Relaxed point defects in ScGaO3 (P63cm)

Each is one defect in a periodic cell, named by the atoms that it adds and removes. Nearby atoms may have rearranged, and its site needn't be the most stable one. Unless it was free, the lattice is the bulk crystal's, which may come from another functional.

O in place of one Ga atom (Ga17O55Sc18, charge +1, atomic moments summing to 1.7 μB), loosely relaxed in r2SCAN:
90
Lattice="8.579 4.9531 0 0 9.9061 0 0 0 11.5071" pbc="T T T"
Sc 2.865 4.944 0.008
Sc 2.884 1.665 0.323
Sc 8.573 11.552 0.428
Sc 5.732 6.6 0.465
Sc 2.893 8.182 0.514
Sc 8.572 8.234 0.453
Sc 5.721 13.207 0.477
O 1.776 9.897 1.061
O 4.603 4.945 1.228
O 1.946 6.391 1.191
O 7.718 6.448 1.203
O 4.905 8.4 1.192
O 7.464 9.909 1.216
O 7.71 13.341 1.2
O 2.04 3.343 1.281
O 4.774 11.422 1.26
O 2.929 8.106 2.742
O 5.719 6.603 2.885
O 8.549 8.253 2.887
O 8.572 11.56 2.903
O 5.727 13.2 2.889
O 2.806 11.422 3.016
Ga 4.768 4.955 3.146
Ga 1.893 6.621 3.138
Ga 7.614 6.582 3.144
Ga 4.747 8.234 3.127
Ga 7.629 9.912 3.147
Ga 7.646 13.224 3.142
Ga 1.833 3.343 3.17
Ga 4.854 11.539 3.159
O 2.842 4.949 3.446
O 8.391 4.954 3.548
O 5.728 9.883 3.455
O 2.193 10.211 3.521
O 2.176 10.113 4.888
O 1.833 3.158 5.043
O 4.926 4.958 5.037
O 1.834 6.764 5.048
O 4.649 8.122 5.042
O 4.668 11.71 5.035
O 7.517 6.815 5.066
O 7.794 9.91 5.052
O 7.518 13.014 5.069
Sc 2.855 4.973 5.728
Sc 8.476 4.963 5.713
Sc 5.712 9.901 5.754
Sc 5.72 6.62 6.183
Sc 2.897 8.167 6.247
Sc 8.558 8.263 6.212
Sc 8.572 11.562 6.203
Sc 5.735 13.211 6.191
Sc 2.904 1.762 6.297
O 0.905 1.478 6.931
O 0.909 8.451 6.921
O 3.909 9.915 6.942
O 3.745 3.487 6.986
O 1.126 4.956 6.972
O 6.826 4.964 6.955
O 3.736 6.453 6.987
O 6.563 8.411 6.982
O 6.57 11.403 6.984
O 2.873 1.675 8.647
O 5.728 3.308 8.635
O 0.003 6.619 8.632
O 5.718 6.601 8.649
O 2.87 8.234 8.63
O 8.578 8.239 8.606
Ga 0.947 1.639 8.863
Ga 3.834 3.325 8.905
Ga 0.952 4.947 8.89
Ga 6.658 4.956 8.887
Ga 3.824 6.598 8.924
Ga 0.963 8.263 8.876
Ga 6.67 8.251 8.896
Ga 3.798 9.895 8.879
Ga 6.668 11.558 8.9
O 8.562 4.949 9.177
O 2.861 4.956 9.207
O 5.697 9.901 9.192
O 1.033 1.786 10.764
O 3.913 3.163 10.791
O 0.791 4.906 10.789
O 6.49 4.94 10.788
O 3.902 6.722 10.819
O 1.046 8.115 10.783
O 6.773 8.112 10.786
O 3.632 9.881 10.784
O 6.729 11.692 10.797
Sc 8.511 4.934 11.468
Sc 5.725 9.886 11.502

O in place of one Ga atom (Ga17O55Sc18, charge -1), loosely relaxed in r2SCAN:
90
Lattice="8.579 4.9531 0 0 9.9061 0 0 0 11.5071" pbc="T T T"
Sc 2.844 4.969 0.008
Sc 0.04 9.926 0.026
Sc 5.714 3.301 0.447
Sc 2.814 8.338 0.411
Sc 8.563 8.262 0.424
Sc 8.57 11.575 0.447
Sc 5.701 6.604 0.453
Sc 2.828 1.65 0.56
O 1.762 9.909 1.041
O 1.901 3.54 1.178
O 4.593 4.954 1.226
O 7.688 6.488 1.202
O 4.801 8.394 1.242
O 7.464 9.906 1.215
O 4.906 11.4 1.192
O 7.699 13.343 1.197
O 2.004 6.543 1.262
O 2.955 1.901 2.759
O 5.719 3.307 2.9
O 5.711 6.607 2.905
O 8.559 8.256 2.924
O 8.542 11.555 2.905
O 2.842 8.271 3.013
Ga 1.889 3.323 3.126
Ga 4.759 4.948 3.141
Ga 7.638 6.579 3.135
Ga 7.612 9.9 3.14
Ga 4.736 11.574 3.125
Ga 7.619 13.236 3.132
Ga 1.836 6.609 3.171
Ga 4.795 8.263 3.152
O 8.382 4.949 3.543
O 2.84 4.988 3.454
O 5.718 9.916 3.46
O 2.564 9.7 3.606
O 4.92 4.942 5.043
O 2.123 9.72 4.967
O 1.83 3.159 5.05
O 1.818 6.727 5.07
O 7.515 6.794 5.071
O 4.677 8.1 5.056
O 7.786 9.901 5.053
O 4.663 11.682 5.05
O 7.518 12.995 5.068
Sc 2.851 4.934 5.739
Sc 8.517 4.932 5.654
Sc 5.71 9.901 5.747
Sc 2.889 1.696 6.219
Sc 5.734 6.596 6.2
Sc 8.574 8.241 6.192
Sc 8.562 11.55 6.208
Sc 5.72 13.192 6.191
Sc 2.894 8.167 6.285
O 0.907 1.456 6.918
O 0.897 8.42 6.941
O 3.729 3.43 6.982
O 1.12 4.942 6.969
O 6.839 4.936 6.957
O 3.743 6.42 6.993
O 6.575 8.398 6.976
O 3.945 9.896 6.964
O 6.563 11.402 6.975
O 2.863 1.655 8.628
O 5.714 3.302 8.638
O 5.729 6.595 8.626
O 2.87 8.239 8.634
O 8.578 8.24 8.603
O 8.571 11.564 8.583
Ga 0.959 1.646 8.873
Ga 3.814 3.295 8.924
Ga 6.673 4.947 8.9
Ga 0.945 4.954 8.879
Ga 3.829 6.59 8.917
Ga 6.673 8.249 8.89
Ga 0.947 8.256 8.865
Ga 3.82 9.909 8.885
Ga 6.673 11.56 8.887
O 0.003 0.004 9.18
O 2.853 4.946 9.194
O 5.731 9.907 9.173
O 1.009 8.074 10.743
O 1.018 1.842 10.76
O 3.881 3.176 10.81
O 0.765 4.998 10.76
O 6.484 4.959 10.781
O 3.897 6.742 10.788
O 6.726 8.116 10.779
O 3.69 9.927 10.76
O 6.762 11.699 10.771
Sc 5.709 9.918 11.5

O in place of one Ga atom (Ga17O55Sc18, charge -3), loosely relaxed in r2SCAN:
90
Lattice="8.579 4.9531 0 0 9.9061 0 0 0 11.5071" pbc="T T T"
Sc 0.074 9.891 0.021
Sc 5.7 3.303 0.449
Sc 8.575 8.254 0.419
Sc 8.548 11.562 0.403
Sc 5.725 6.612 0.453
Sc 2.859 8.248 0.535
Sc 2.835 11.505 0.579
O 1.855 6.364 1.134
O 1.767 9.86 1.073
O 1.914 3.485 1.172
O 4.584 4.955 1.209
O 7.728 6.477 1.187
O 4.976 8.445 1.173
O 7.475 9.901 1.203
O 4.913 11.405 1.196
O 7.682 13.337 1.194
O 3.122 7.786 2.601
O 2.94 1.828 2.765
O 5.705 3.304 2.901
O 5.764 6.586 2.856
O 8.573 8.255 2.922
O 8.552 11.562 2.904
Ga 1.91 3.272 3.143
Ga 4.765 4.969 3.129
Ga 1.888 6.566 3.097
Ga 7.652 6.576 3.133
Ga 4.795 8.246 3.122
Ga 7.619 9.909 3.128
Ga 4.712 11.564 3.144
Ga 7.616 13.227 3.132
O 2.855 4.924 3.433
O 5.717 9.928 3.448
O 8.357 4.94 3.543
O 2.608 9.332 4.27
O 4.925 4.974 5.039
O 1.786 6.7 5.011
O 4.793 8.064 5.03
O 7.774 9.913 5.041
O 1.825 3.207 5.078
O 7.521 6.812 5.073
O 4.662 11.721 5.071
O 7.498 13.004 5.068
O 1.924 10.194 5.221
Sc 2.851 4.989 5.729
Sc 8.488 4.966 5.672
Sc 5.698 9.911 5.729
Sc 2.836 8.318 6.009
Sc 5.717 3.309 6.194
Sc 5.707 6.63 6.22
Sc 8.569 8.26 6.195
Sc 8.569 11.568 6.195
Sc 2.875 1.744 6.288
O 0.867 8.393 6.935
O 0.845 1.542 6.993
O 3.746 3.521 7.008
O 1.115 4.968 6.97
O 6.813 4.954 6.981
O 3.698 6.521 6.96
O 6.58 8.427 6.984
O 3.976 9.905 6.965
O 6.563 11.414 6.973
O 2.869 1.678 8.616
O 5.716 3.313 8.643
O 5.702 6.614 8.621
O 8.568 8.271 8.615
O 8.56 11.572 8.598
O 2.845 8.285 8.703
Ga 0.945 1.669 8.895
Ga 3.816 3.326 8.928
Ga 0.935 4.969 8.867
Ga 6.665 4.967 8.907
Ga 3.79 6.647 8.89
Ga 0.953 8.266 8.86
Ga 6.669 8.262 8.881
Ga 3.802 9.912 8.897
Ga 6.664 11.568 8.877
O 2.846 4.981 9.189
O 8.576 4.961 9.177
O 5.722 9.913 9.169
O 0.732 4.94 10.725
O 0.997 8.067 10.748
O 6.762 8.095 10.749
O 1.037 1.818 10.764
O 3.886 3.165 10.798
O 6.487 4.958 10.782
O 3.903 6.74 10.797
O 3.692 9.927 10.785
O 6.74 11.718 10.752
Sc 2.82 4.948 11.487
Sc 5.713 9.917 11.47

O in place of one Ga atom (Ga17O55Sc18, charge -5), loosely relaxed in r2SCAN:
90
Lattice="8.579 4.9531 0 0 9.9061 0 0 0 11.5071" pbc="T T T"
Sc 0.053 9.891 0.004
Sc 2.875 5.023 0.066
Sc 0.029 3.31 0.437
Sc 0.014 6.601 0.486
Sc 5.742 6.641 0.458
Sc 2.869 8.316 0.549
Sc 5.716 13.197 0.489
Sc 2.838 11.535 0.559
O 1.741 9.924 1.024
O 4.942 8.461 1.103
O 1.974 3.524 1.172
O 4.688 4.986 1.228
O 1.941 6.513 1.216
O 7.744 6.481 1.209
O 7.452 9.851 1.171
O 4.867 11.351 1.154
O 7.703 13.341 1.176
O 3.061 8.209 2.677
O 2.893 1.793 2.775
O 5.672 6.791 2.818
O 8.503 11.441 2.805
O 5.649 13.063 2.814
O 0.057 3.31 2.867
Ga 2.02 3.378 3.138
Ga 7.562 6.682 3.128
Ga 4.762 8.34 3.134
Ga 7.642 9.861 3.133
Ga 4.671 11.531 3.143
Ga 7.611 13.186 3.141
Ga 5.007 4.966 3.206
Ga 1.689 7.17 3.261
O 5.741 9.935 3.442
O 3.027 4.935 3.474
O 7.121 4.995 3.602
O 0.723 8.764 3.666
O 7.661 6.881 5.046
O 1.854 3.193 5.065
O 4.957 4.964 5.125
O 1.868 6.716 5.086
O 4.723 8.138 5.069
O 7.803 9.877 5.052
O 4.678 11.677 5.08
O 7.405 12.817 5.113
O 2.17 9.953 5.291
Sc 0.087 9.757 5.393
Sc 2.911 4.969 5.677
Sc 5.741 9.913 5.752
Sc 0.065 3.295 6.223
Sc 5.793 6.594 6.202
Sc 2.873 8.324 6.204
Sc 2.853 11.542 6.215
Sc 8.576 11.534 6.216
Sc 5.741 13.198 6.233
O 6.886 4.945 6.947
O 0.844 8.361 6.949
O 0.877 1.552 7.007
O 3.753 3.474 7.023
O 1.168 4.971 6.994
O 3.794 6.479 6.99
O 6.625 8.395 6.99
O 4.083 9.902 7.046
O 6.586 11.354 7.043
O 0.031 3.342 8.648
O 0.013 6.6 8.636
O 5.76 6.602 8.631
O 2.857 8.264 8.629
O 5.757 13.21 8.644
O 2.894 11.566 8.656
Ga 0.983 1.671 8.885
Ga 3.84 3.315 8.922
Ga 0.988 4.972 8.897
Ga 6.715 4.955 8.873
Ga 3.843 6.621 8.892
Ga 0.958 8.255 8.871
Ga 6.714 8.25 8.885
Ga 3.836 9.91 8.914
Ga 6.698 11.554 8.918
O 2.884 4.981 9.22
O 0.037 9.915 9.189
O 5.764 9.887 9.219
O 6.814 8.073 10.749
O 1.037 1.855 10.756
O 3.916 3.196 10.805
O 0.798 4.98 10.777
O 6.51 4.961 10.761
O 3.928 6.769 10.782
O 1.018 8.07 10.75
O 3.674 9.923 10.761
O 6.773 11.718 10.779
Sc 5.731 9.908 11.459

O in place of one Ga atom (Ga17O55Sc18, charge +2, atomic moments summing to 0.8 μB), loosely relaxed in r2SCAN:
90
Lattice="8.579 4.9531 0 0 9.9061 0 0 0 11.5071" pbc="T T T"
Sc 2.909 4.927 0.003
Sc 2.881 1.668 0.319
Sc 2.904 8.228 0.387
Sc 8.543 11.572 0.436
Sc 5.724 3.307 0.491
Sc 5.738 6.608 0.465
Sc 8.575 8.246 0.464
O 1.778 9.902 1.048
O 4.605 4.951 1.23
O 2.02 6.456 1.237
O 7.72 6.462 1.204
O 4.873 8.407 1.191
O 7.457 9.914 1.219
O 7.714 13.348 1.207
O 2.055 3.345 1.293
O 4.765 11.425 1.265
O 2.879 8.006 2.704
O 5.735 6.593 2.875
O 8.548 8.253 2.881
O 8.554 11.549 2.888
O 5.737 13.202 2.882
O 2.775 11.352 3.016
Ga 4.767 4.951 3.146
Ga 7.633 6.571 3.145
Ga 4.773 8.208 3.106
Ga 7.613 9.899 3.148
Ga 7.654 13.238 3.149
Ga 1.831 3.323 3.177
Ga 1.829 6.544 3.206
Ga 4.861 11.538 3.154
O 5.717 9.867 3.449
O 2.834 4.932 3.459
O 8.44 4.956 3.55
O 2.197 10.164 3.533
O 2.204 10.091 4.881
O 1.828 3.139 5.042
O 4.922 4.959 5.031
O 4.61 8.12 5.004
O 7.791 9.912 5.048
O 4.659 11.711 5.02
O 1.82 6.765 5.068
O 7.51 6.814 5.061
O 7.519 13.017 5.068
Sc 2.854 4.96 5.745
Sc 8.47 4.964 5.728
Sc 5.708 9.903 5.748
Sc 5.72 6.617 6.175
Sc 8.553 8.267 6.215
Sc 8.559 11.557 6.22
Sc 5.733 13.211 6.184
Sc 2.901 1.767 6.299
Sc 2.888 8.161 6.268
O 0.898 1.484 6.935
O 0.901 8.453 6.926
O 3.905 9.912 6.926
O 3.748 3.487 6.981
O 1.124 4.955 6.978
O 6.817 4.967 6.955
O 3.74 6.449 6.98
O 6.554 8.411 6.977
O 6.559 11.404 6.981
O 2.874 1.678 8.645
O -0.001 3.31 8.632
O 5.732 3.313 8.64
O 0 6.618 8.64
O 5.724 6.608 8.65
O 2.869 8.238 8.635
Ga 0.948 1.654 8.866
Ga 3.839 3.324 8.896
Ga 0.962 4.961 8.904
Ga 6.661 4.963 8.892
Ga 3.831 6.596 8.907
Ga 0.953 8.27 8.869
Ga 6.669 8.259 8.899
Ga 3.807 9.905 8.858
Ga 6.665 11.565 8.9
O 2.87 4.955 9.209
O 8.564 4.961 9.184
O 5.702 9.911 9.194
O 1.033 1.805 10.767
O 3.917 3.164 10.791
O 6.487 4.947 10.798
O 0.831 4.956 10.835
O 3.905 6.722 10.802
O 1.042 8.11 10.776
O 6.775 8.125 10.795
O 3.644 9.895 10.761
O 6.738 11.7 10.808
Sc 8.508 4.953 11.474
Sc 5.736 9.894 11.505

O in place of one Ga atom (Ga17O55Sc18, charge -2, atomic moments summing to 0.9 μB), loosely relaxed in r2SCAN:
90
Lattice="8.579 4.9531 0 0 9.9061 0 0 0 11.5071" pbc="T T T"
Sc 0.064 9.902 0.014
Sc 5.716 6.602 0.447
Sc 8.564 8.256 0.412
Sc 8.563 11.559 0.409
Sc 5.709 13.195 0.445
Sc 2.835 8.286 0.536
Sc 2.831 11.527 0.57
O 1.748 9.895 1.069
O 1.902 3.505 1.17
O 4.589 4.944 1.211
O 1.91 6.412 1.165
O 7.711 6.48 1.187
O 4.917 8.414 1.187
O 7.466 9.902 1.207
O 4.914 11.384 1.187
O 7.695 13.324 1.188
O 2.958 1.857 2.742
O 2.98 8.016 2.736
O 5.736 6.583 2.867
O 8.567 8.247 2.926
O 8.566 11.548 2.914
O 5.712 13.192 2.889
Ga 1.905 3.285 3.131
Ga 4.772 4.941 3.131
Ga 1.897 6.594 3.112
Ga 7.639 6.574 3.125
Ga 4.767 8.223 3.122
Ga 7.615 9.899 3.13
Ga 4.722 11.554 3.135
Ga 7.611 13.203 3.124
O 2.855 4.95 3.436
O 8.315 4.926 3.546
O 5.707 9.899 3.457
O 2.845 9.485 4.496
O 1.885 10.339 4.931
O 4.933 4.949 5.038
O 1.818 6.734 5.041
O 7.771 9.913 5.046
O 1.821 3.218 5.068
O 7.522 6.806 5.072
O 4.752 8.041 5.051
O 4.665 11.719 5.068
O 7.504 12.993 5.073
Sc 2.853 4.962 5.714
Sc 8.468 4.954 5.675
Sc 5.683 9.901 5.724
Sc 5.738 6.606 6.206
Sc 2.894 8.157 6.221
Sc 8.564 8.266 6.196
Sc 8.561 11.562 6.19
Sc 5.716 13.196 6.194
Sc 2.874 1.771 6.275
O 0.908 8.436 6.907
O 3.908 9.904 6.939
O 0.864 1.521 6.963
O 3.736 3.498 7.002
O 6.827 4.937 6.975
O 1.121 4.97 6.964
O 3.735 6.443 6.989
O 6.565 8.419 6.976
O 6.556 11.395 6.971
O 2.864 1.673 8.61
O 5.713 3.305 8.634
O 5.721 6.599 8.621
O 2.863 8.244 8.617
O 8.566 8.273 8.596
O 8.567 11.592 8.566
Ga 0.943 1.671 8.882
Ga 3.816 3.312 8.934
Ga 0.936 4.976 8.864
Ga 6.672 4.95 8.908
Ga 3.82 6.608 8.925
Ga 0.955 8.272 8.861
Ga 6.665 8.261 8.878
Ga 3.79 9.91 8.89
Ga 6.663 11.56 8.874
O 0.002 0.007 9.168
O 2.848 4.963 9.191
O 5.704 9.91 9.153
O 0.738 4.964 10.726
O 1.02 8.071 10.741
O 6.747 8.103 10.749
O 6.753 11.698 10.747
O 1.021 1.834 10.753
O 3.889 3.162 10.804
O 6.49 4.949 10.782
O 3.901 6.741 10.799
O 3.671 9.904 10.771
Sc 2.827 4.952 11.493
Sc 5.705 9.905 11.47

O in place of one Ga atom (Ga17O55Sc18, charge -4, atomic moments summing to 0.9 μB), loosely relaxed in r2SCAN:
90
Lattice="8.579 4.9531 0 0 9.9061 0 0 0 11.5071" pbc="T T T"
Sc 2.883 4.995 0.021
Sc 0.056 9.909 0.007
Sc 0.018 3.315 0.431
Sc 5.732 6.643 0.447
Sc 0.019 6.596 0.461
Sc 5.729 13.201 0.477
Sc 2.839 8.312 0.558
Sc 2.837 11.536 0.567
O 4.902 8.462 1.137
O 1.73 9.926 1.076
O 1.964 3.523 1.169
O 4.676 4.98 1.227
O 1.96 6.461 1.188
O 7.725 6.502 1.202
O 7.446 9.87 1.179
O 4.879 11.374 1.164
O 7.733 13.336 1.194
O 2.983 8.144 2.74
O 2.919 1.822 2.777
O 5.669 6.758 2.839
O 8.561 11.439 2.817
O 5.689 13.11 2.826
O 0.047 3.326 2.872
Ga 1.991 3.366 3.133
Ga 7.563 6.715 3.13
Ga 4.725 8.328 3.121
Ga 7.625 9.876 3.133
Ga 4.698 11.557 3.139
Ga 7.662 13.178 3.118
Ga 4.979 4.974 3.173
Ga 1.877 6.752 3.205
O 2.942 5.01 3.427
O 5.724 9.933 3.439
O 7.363 5.003 3.618
O 0.819 8.551 3.947
O 1.856 3.215 5.056
O 4.958 4.963 5.068
O 1.884 6.635 5.118
O 7.604 6.927 5.061
O 4.702 8.148 5.055
O 7.796 9.898 5.05
O 4.692 11.702 5.07
O 7.458 12.834 5.069
O 2.132 10.026 5.216
Sc 0.052 9.848 5.51
Sc 2.918 4.957 5.727
Sc 5.727 9.924 5.748
Sc 2.833 8.337 6.113
Sc 2.851 1.656 6.207
Sc 0.04 3.315 6.225
Sc 0.024 6.585 6.212
Sc 5.769 6.627 6.199
Sc 5.752 13.201 6.212
O 6.879 4.958 6.934
O 0.852 8.386 6.945
O 0.857 1.545 6.992
O 3.782 3.474 7.014
O 1.161 4.954 7.007
O 3.79 6.494 6.983
O 6.598 8.422 6.995
O 4.032 9.91 7.016
O 6.592 11.383 7.019
O 2.878 1.674 8.649
O 0.011 3.334 8.648
O 0.016 6.607 8.627
O 5.76 6.605 8.632
O 2.858 8.267 8.635
O 5.762 13.22 8.643
Ga 0.97 1.675 8.883
Ga 3.846 3.312 8.92
Ga 0.982 4.967 8.898
Ga 6.712 4.961 8.875
Ga 3.839 6.63 8.887
Ga 0.968 8.258 8.874
Ga 6.694 8.263 8.89
Ga 3.813 9.916 8.906
Ga 6.698 11.563 8.907
O 2.887 4.975 9.207
O 0.033 9.915 9.185
O 5.74 9.91 9.206
O 1.032 1.847 10.762
O 3.923 3.187 10.804
O 0.791 4.973 10.767
O 6.516 4.961 10.77
O 3.928 6.765 10.781
O 1.023 8.08 10.76
O 6.783 8.099 10.757
O 3.658 9.925 10.771
O 6.778 11.72 10.777
Sc 5.713 9.917 11.464

Sc in place of one O atom (Ga18O53Sc19, charge +1), loosely relaxed in r2SCAN:
90
Lattice="8.579 4.9531 0 0 9.9061 0 0 0 11.5071" pbc="T T T"
Sc 2.86 4.959 0.031
Sc 5.738 9.906 0.006
Sc 2.894 11.554 0.211
Sc 8.569 8.279 0.378
Sc 0.006 6.626 0.515
Sc 5.724 6.61 0.477
Sc 2.857 8.305 0.51
Sc 5.728 13.183 0.502
O 1.678 9.991 1.035
O 7.795 6.432 1.085
O 1.999 3.299 1.248
O 4.59 4.901 1.194
O 4.869 8.442 1.191
O 7.497 9.883 1.245
O 4.755 11.386 1.211
O 7.752 13.416 1.245
O 1.998 6.496 1.261
Sc 0.711 1.074 2.409
O 5.444 6.62 2.791
O 2.904 8.345 2.9
O 8.549 11.587 2.934
O 5.658 13.129 2.862
O 0.058 3.173 2.95
Ga 4.668 4.86 3.103
Ga 4.769 8.3 3.138
Ga 7.694 9.838 3.145
O 2.725 11.441 3.104
Ga 4.714 11.516 3.127
Ga 1.924 3.372 3.21
Ga 1.873 6.725 3.173
Ga 7.628 13.352 3.186
O 2.81 5.004 3.449
O 5.744 9.906 3.459
Ga 7.006 6.012 3.558
O 0.676 9.552 3.845
Ga 2.501 9.723 4.214
O 4.967 4.978 5.005
O 7.829 9.876 5.045
O 1.884 3.188 5.109
O 1.883 6.796 5.072
O 4.742 8.071 5.084
O 4.692 11.707 5.055
O 7.505 13.072 5.079
O 7.511 6.722 5.194
Sc 2.877 4.979 5.748
Sc 5.745 9.899 5.747
Sc 8.516 14.804 5.895
Sc 0.029 3.317 6.206
Sc 0.012 6.593 6.184
Sc 5.733 13.186 6.191
Sc 2.968 1.74 6.305
Sc 5.722 6.622 6.318
Sc 2.972 8.152 6.376
O 0.962 1.459 6.92
O 3.771 3.498 6.998
O 6.809 4.923 7.014
O 1.144 4.978 6.975
O 3.763 6.395 7.049
O 0.946 8.403 6.962
O 6.599 8.421 7.005
O 3.993 9.904 6.989
O 6.614 11.405 6.976
O 0.032 3.304 8.586
O 0.018 6.607 8.628
O 2.913 11.577 8.647
O 5.742 6.613 8.67
O 2.902 8.235 8.653
O 5.738 13.177 8.656
Ga 0.984 1.653 8.828
Ga 3.851 3.333 8.908
Ga 6.647 4.929 8.916
Ga 0.973 4.961 8.9
Ga 0.989 8.224 8.898
Ga 6.709 8.269 8.906
Ga 3.862 9.905 8.887
Ga 6.707 11.56 8.919
Ga 3.846 6.595 8.982
O 0.005 9.888 9.116
O 2.871 4.961 9.232
O 5.76 9.923 9.212
O 1.035 1.836 10.681
O 3.926 3.185 10.783
O 6.473 4.931 10.786
O 0.801 4.963 10.804
O 1.049 8.079 10.777
O 6.761 8.119 10.79
O 3.677 9.87 10.753
O 6.78 11.708 10.838
O 3.898 6.746 10.857
Sc 8.539 14.816 11.303

Sc in place of one O atom (Ga18O53Sc19, charge +3), loosely relaxed in r2SCAN:
90
Lattice="8.579 4.9531 0 0 9.9061 0 0 0 11.5071" pbc="T T T"
Sc 2.844 4.952 0.037
Sc 8.554 4.952 0.002
Sc 5.724 3.316 0.405
Sc 5.725 6.587 0.407
Sc 8.577 8.257 0.447
Sc 8.577 11.551 0.446
Sc 2.842 1.65 0.455
Sc 2.842 8.256 0.459
O 4.601 4.951 1.22
O 7.696 6.492 1.21
O 4.866 8.379 1.169
O 4.866 11.43 1.165
O 7.695 13.316 1.208
O 1.985 3.41 1.255
O 1.984 6.494 1.254
O 1.675 9.907 1.256
O 7.442 9.904 1.252
O 0.01 3.303 2.942
O 5.723 3.343 2.906
O 0.009 6.596 2.943
O 5.724 6.558 2.903
Ga 4.84 8.147 3.012
O 2.938 8.285 2.959
O 2.941 11.525 2.963
Ga 4.84 11.661 3.009
Ga 4.735 4.951 3.136
Ga 7.587 6.652 3.136
Ga 1.592 9.908 3.12
Ga 7.64 9.901 3.14
Ga 7.586 13.152 3.136
Ga 1.923 3.273 3.162
Ga 1.922 6.63 3.161
O 8.313 4.947 3.458
O 2.837 4.952 3.465
O 5.63 9.904 3.462
Sc 3.622 9.906 4.551
O 4.92 4.952 5.042
O 4.608 8.147 5.026
O 7.786 9.906 5.05
O 4.614 11.661 5.027
O 1.834 3.158 5.084
O 1.835 6.749 5.083
O 7.513 6.783 5.064
O 7.514 13.024 5.067
Sc 2.848 4.953 5.727
Sc 8.462 4.951 5.736
Sc 5.939 9.905 5.883
Sc 5.719 3.326 6.189
Sc 0.002 6.616 6.221
Sc 5.72 6.579 6.19
Sc 8.578 8.241 6.22
Sc 2.788 1.903 6.443
Sc 2.789 7.998 6.445
O 3.628 9.905 6.609
O 0.853 1.48 6.964
O 3.757 3.525 7.032
O 1.117 4.951 6.978
O 6.812 4.951 6.96
O 3.758 6.376 7.034
O 0.855 8.427 6.964
O 6.573 8.378 6.988
O 6.575 11.429 6.989
O 2.88 8.254 8.623
O 8.572 8.25 8.616
O 2.879 11.559 8.622
O 8.574 11.564 8.616
O 5.732 6.598 8.652
O 5.731 13.213 8.652
Ga 0.922 1.65 8.92
Ga 0.947 4.954 8.913
Ga 6.669 4.952 8.903
Ga 6.666 8.247 8.915
Ga 0.923 8.257 8.92
Ga 6.666 11.565 8.915
Ga 3.844 3.336 8.961
Ga 3.845 6.571 8.962
Ga 3.742 9.906 8.967
O 5.625 9.905 9.077
O 2.85 4.954 9.234
O 8.564 4.954 9.19
O 1.043 1.788 10.792
O 3.877 3.152 10.816
O 0.78 4.951 10.809
O 6.501 4.951 10.79
O 3.878 6.752 10.819
O 1.044 8.116 10.792
O 6.755 8.15 10.778
O 3.613 9.904 10.827
O 6.756 11.657 10.777
Sc 5.72 9.904 11.492

Sc in place of one O atom (Ga18O53Sc19, charge +5), loosely relaxed in r2SCAN:
90
Lattice="8.579 4.9531 0 0 9.9061 0 0 0 11.5071" pbc="T T T"
Sc 5.705 9.905 0.034
Sc 2.861 1.684 0.14
Sc 2.856 4.952 0.081
Sc 2.861 8.22 0.138
Sc 5.731 3.322 0.467
Sc 5.731 6.581 0.466
Sc 8.574 8.249 0.491
Sc 8.576 11.56 0.492
O 1.811 9.904 0.917
O 4.607 4.951 1.249
O 4.707 8.365 1.21
O 4.707 11.445 1.21
O 2.044 3.287 1.288
O 7.754 6.429 1.262
O 2.046 6.618 1.288
O 7.397 9.905 1.299
O 7.754 13.381 1.262
Ga 1.663 9.903 2.652
O 5.746 3.319 2.898
O 0 6.589 2.946
O 5.745 6.58 2.897
O 8.578 8.264 2.946
Ga 4.792 8.147 3.028
Ga 4.79 11.661 3.029
Ga 4.74 4.951 3.145
Ga 1.89 3.266 3.175
Ga 1.891 6.636 3.175
Ga 7.642 6.617 3.17
Ga 7.619 9.904 3.168
Ga 7.642 13.189 3.171
O 2.735 8.5 3.294
O 2.734 11.308 3.29
O 2.822 4.951 3.445
O 5.552 9.905 3.503
O 0.091 9.904 3.567
Sc 3.657 9.905 4.588
O 4.919 4.952 5.027
O 4.601 8.133 5.047
O 4.598 11.678 5.046
O 1.834 3.178 5.091
O 1.834 6.725 5.092
O 7.515 6.733 5.06
O 7.766 9.904 5.059
O 7.515 13.076 5.06
Sc 2.84 4.951 5.709
Sc 8.403 4.951 5.841
Sc 5.966 9.906 5.951
Sc 0.003 3.298 6.228
Sc 5.718 3.329 6.184
Sc 0.001 6.603 6.228
Sc 5.721 6.576 6.185
Sc 2.816 1.972 6.453
Sc 2.816 7.932 6.452
O 3.569 9.905 6.63
O 0.884 1.476 6.931
O 0.884 8.426 6.931
O 3.777 3.564 7.034
O 1.109 4.952 6.98
O 6.784 4.951 6.98
O 3.778 6.34 7.034
O 6.586 8.347 6.978
O 6.583 11.464 6.979
O 2.887 1.687 8.65
O 8.556 8.262 8.607
O 8.556 11.55 8.606
O 5.744 6.602 8.659
O 2.887 8.219 8.651
O 5.743 13.211 8.66
Ga 3.787 9.906 8.822
Ga 0.909 1.662 8.873
Ga 3.859 3.378 8.945
Ga 0.93 4.953 8.941
Ga 6.652 4.953 8.929
Ga 3.86 6.529 8.944
Ga 0.908 8.244 8.873
Ga 6.668 8.241 8.945
Ga 6.667 11.572 8.945
O 5.674 9.906 8.998
O 2.817 4.954 9.241
O 8.562 4.953 9.15
O 0.97 1.841 10.736
O 0.969 8.062 10.735
O 3.715 9.905 10.691
O 3.932 3.23 10.801
O 6.499 4.951 10.817
O 3.934 6.673 10.8
O 6.725 8.158 10.836
O 6.726 11.652 10.836
O 0.789 4.952 10.878
Sc 8.527 4.952 11.425
